Relaxed structures from a DFT study of OH adsorbed on Si/Ti-terminated C54-TiSi2(131) (axes a < b < c)

They can include metastable forms and reference structures, such as a clean host or a free molecule. Learned potentials proposed many of the starting structures, and made any amorphous part.

A slab (HOSi48Ti24), relaxed in rev-vdW-DF2 with the first 36 atoms held:
74
Lattice="11.2998 0 0 -0.3276 9.7828 0 0 0 22.5" pbc="T T F"
Ti 2.534 0.134 6.02
Si -0.004 1.211 6
Si 8.731 2.317 6.04
Ti 6.192 3.394 6.02
Si 3.653 4.472 6
Si 1.088 5.578 6.04
Ti 9.849 6.655 6.02
Si 7.311 7.733 6
Si 4.746 8.839 6.04
Si 6.667 0.95 6.576
Si 4.103 2.057 6.615
Ti 1.564 3.134 6.596
Si 10.325 4.211 6.576
Si 7.76 5.317 6.615
Ti 5.221 6.395 6.596
Si 2.682 7.472 6.576
Si 0.117 8.578 6.615
Ti 8.879 9.656 6.596
Si 4.083 0.167 8.302
Si 1.518 1.274 8.342
Ti 10.279 2.351 8.322
Si 7.74 3.428 8.302
Si 5.175 4.535 8.342
Ti 2.636 5.612 8.322
Si 0.098 6.689 8.302
Si 8.832 7.796 8.342
Ti 6.294 8.873 8.322
Si 8.189 1.013 8.918
Ti 5.651 2.09 8.898
Si 3.112 3.168 8.878
Si 0.547 4.274 8.918
Ti 9.308 5.351 8.898
Si 6.769 6.428 8.878
Si 4.204 7.535 8.918
Ti 1.666 8.612 8.898
Si 10.427 9.69 8.878
Si 0.514 2.387 10.626
Si 4.175 5.65 10.627
Si 7.833 8.914 10.633
Si 5.603 0.261 10.683
Ti 3.044 1.33 10.685
Si 9.255 3.529 10.694
Ti 6.706 4.595 10.68
Si 1.612 6.781 10.687
Ti 10.367 7.851 10.672
Ti 9.73 1.048 11.212
Si 7.232 2.15 11.181
Ti 2.1 4.293 11.177
Si 10.893 5.402 11.203
Ti 5.742 7.563 11.183
Si 3.245 8.668 11.176
Si 4.614 3.26 11.271
Si 8.273 6.524 11.295
Si 0.621 9.779 11.289
Ti 7.131 0.293 12.9
Si 4.683 1.283 12.906
Ti 10.793 3.532 12.902
Si 8.333 4.56 12.913
Ti 3.143 6.801 12.885
Si 0.704 7.789 12.895
Si 1.965 2.481 12.968
Si 5.639 5.735 12.978
Si 9.291 8.991 12.952
Ti 2.551 0 13.44
Ti 6.208 3.265 13.444
Si 11.262 1.04 13.497
Si 8.736 2.129 13.525
Si 3.623 4.305 13.465
Si 1.16 5.304 13.508
Si 7.197 7.59 13.454
Si 4.759 8.626 13.511
Ti 9.852 6.553 13.653
O 9.855 6.648 15.447
H 9.738 6.946 16.358

A slab (HOSi48Ti24), relaxed in rev-vdW-DF2 with the first 36 atoms held:
74
Lattice="11.2998 0 0 -0.3276 9.7828 0 0 0 22.5" pbc="T T F"
Ti 2.534 0.134 6.02
Si -0.004 1.211 6
Si 8.731 2.317 6.04
Ti 6.192 3.394 6.02
Si 3.653 4.472 6
Si 1.088 5.578 6.04
Ti 9.849 6.655 6.02
Si 7.311 7.733 6
Si 4.746 8.839 6.04
Si 6.667 0.95 6.576
Si 4.103 2.057 6.615
Ti 1.564 3.134 6.596
Si 10.325 4.211 6.576
Si 7.76 5.317 6.615
Ti 5.221 6.395 6.596
Si 2.682 7.472 6.576
Si 0.117 8.578 6.615
Ti 8.879 9.656 6.596
Si 4.083 0.167 8.302
Si 1.518 1.274 8.342
Ti 10.279 2.351 8.322
Si 7.74 3.428 8.302
Si 5.175 4.535 8.342
Ti 2.636 5.612 8.322
Si 0.098 6.689 8.302
Si 8.832 7.796 8.342
Ti 6.294 8.873 8.322
Si 8.189 1.013 8.918
Ti 5.651 2.09 8.898
Si 3.112 3.168 8.878
Si 0.547 4.274 8.918
Ti 9.308 5.351 8.898
Si 6.769 6.428 8.878
Si 4.204 7.535 8.918
Ti 1.666 8.612 8.898
Si 10.427 9.69 8.878
Si 0.499 2.407 10.618
Si 4.165 5.669 10.648
Ti 10.352 7.842 10.638
Si 7.842 8.914 10.623
Si 5.597 0.246 10.689
Ti 3.032 1.334 10.685
Si 9.247 3.521 10.678
Ti 6.688 4.604 10.708
Si 1.643 6.769 10.658
Si 0.921 0.024 11.243
Ti 9.728 1.054 11.195
Si 7.217 2.15 11.193
Ti 2.079 4.3 11.207
Si 10.894 5.399 11.172
Ti 5.768 7.567 11.202
Si 3.241 8.659 11.232
Si 4.592 3.252 11.321
Si 8.282 6.51 11.258
Si 0.591 7.819 12.725
Ti 7.132 0.246 12.879
Si 4.653 1.266 12.853
Ti 10.78 3.533 12.881
Si 1.968 2.485 12.992
Si 8.322 4.54 12.951
Si 5.568 5.697 12.989
Si 9.347 9.031 12.983
Ti 3.111 6.917 13.104
Ti 9.902 6.487 13.427
Si -0.03 1.065 13.506
Si 8.734 2.079 13.5
Ti 6.197 3.248 13.457
Si 3.575 4.331 13.528
Si 1.097 5.359 13.513
Si 7.564 7.5 13.499
Ti 2.157 9.734 13.461
Si 5.354 8.036 13.832
O 2.62 8.304 14.713
H 3.29 8.37 15.42

A slab (HOSi48Ti24), relaxed in rev-vdW-DF2 with the first 36 atoms held:
74
Lattice="11.2998 0 0 -0.3276 9.7828 0 0 0 22.5" pbc="T T F"
Ti 2.534 0.134 6.02
Si -0.004 1.211 6
Si 8.731 2.317 6.04
Ti 6.192 3.394 6.02
Si 3.653 4.472 6
Si 1.088 5.578 6.04
Ti 9.849 6.655 6.02
Si 7.311 7.733 6
Si 4.746 8.839 6.04
Si 6.667 0.95 6.576
Si 4.103 2.057 6.615
Ti 1.564 3.134 6.596
Si 10.325 4.211 6.576
Si 7.76 5.317 6.615
Ti 5.221 6.395 6.596
Si 2.682 7.472 6.576
Si 0.117 8.578 6.615
Ti 8.879 9.656 6.596
Si 4.083 0.167 8.302
Si 1.518 1.274 8.342
Ti 10.279 2.351 8.322
Si 7.74 3.428 8.302
Si 5.175 4.535 8.342
Ti 2.636 5.612 8.322
Si 0.098 6.689 8.302
Si 8.832 7.796 8.342
Ti 6.294 8.873 8.322
Si 8.189 1.013 8.918
Ti 5.651 2.09 8.898
Si 3.112 3.168 8.878
Si 0.547 4.274 8.918
Ti 9.308 5.351 8.898
Si 6.769 6.428 8.878
Si 4.204 7.535 8.918
Ti 1.666 8.612 8.898
Si 10.427 9.69 8.878
Si 0.509 2.385 10.629
Si 4.176 5.651 10.629
Si 7.833 8.918 10.622
Si 5.597 0.261 10.685
Ti 3.052 1.324 10.665
Si 9.258 3.526 10.68
Ti 6.702 4.593 10.683
Si 1.625 6.776 10.671
Ti 10.361 7.853 10.68
Ti 9.723 1.043 11.217
Si 7.223 2.149 11.176
Ti 2.086 4.302 11.199
Si 10.887 5.401 11.172
Ti 5.751 7.567 11.202
Si 3.253 8.667 11.184
Si 0.947 0.011 11.325
Si 4.608 3.255 11.273
Si 8.27 6.52 11.268
Si 0.711 7.761 12.841
Ti 7.147 0.282 12.884
Si 4.684 1.272 12.927
Si 1.971 2.469 12.922
Ti 10.789 3.55 12.898
Si 8.336 4.556 12.928
Ti 3.156 6.812 12.896
Si 5.646 5.747 12.971
Si 9.382 9.008 13.038
Ti 6.197 3.269 13.441
Ti 9.881 6.524 13.434
Ti 2.54 0.011 13.491
Si 8.709 2.145 13.501
Si 3.619 4.307 13.464
Si 1.127 5.35 13.547
Si 7.302 7.584 13.451
Si 4.77 8.643 13.535
Si 11.207 1.159 13.652
O 1.014 0.403 14.902
H 0.258 9.392 15.285
